Relaxed crystal structures

SrZn2P2 (P-3m1), relaxed in r2SCAN:
{"group": "P-3m1", "cell": {"a": 4.08, "c": 7.101}, "sites": [["Sr", "1a", 0, 0, 0], ["Zn", "2d", "1/3", "2/3", 0.3708], ["P", "2d", "1/3", "2/3", 0.7243]]}

SrZn2N2 (P-3m1), relaxed in r2SCAN:
{"group": "P-3m1", "cell": {"a": 3.528, "c": 6.224}, "sites": [["Sr", "1a", 0, 0, 0], ["Zn", "2d", "1/3", "2/3", 0.3714], ["N", "2d", "1/3", "2/3", 0.7231]]}

BaZn2P2 (P-3m1), relaxed in r2SCAN:
{"group": "P-3m1", "cell": {"a": 4.139, "c": 7.443}, "sites": [["Ba", "1a", 0, 0, 0], ["Zn", "2d", "1/3", "2/3", 0.3759], ["P", "2d", "1/3", "2/3", 0.712]]}

YbZn2P2 (P-3m1), relaxed in r2SCAN:
{"group": "P-3m1", "cell": {"a": 4.01, "c": 6.617}, "sites": [["Yb", "1a", 0, 0, 0], ["Zn", "2d", "1/3", "2/3", 0.363], ["P", "2d", "1/3", "2/3", 0.7422]]}

Be2ZnAs2 (P-3m1), relaxed in r2SCAN:
{"group": "P-3m1", "cell": {"a": 3.731, "c": 6.313}, "sites": [["Zn", "1a", 0, 0, 0], ["Be", "2d", "1/3", "2/3", 0.3849], ["As", "2d", "1/3", "2/3", 0.7459]]}

MgZn2P2 (P-3m1), relaxed in r2SCAN:
{"group": "P-3m1", "cell": {"a": 3.922, "c": 6.483}, "sites": [["Mg", "1a", 0, 0, 0], ["Zn", "2d", "1/3", "2/3", 0.3676], ["P", "2d", "1/3", "2/3", 0.7562]]}
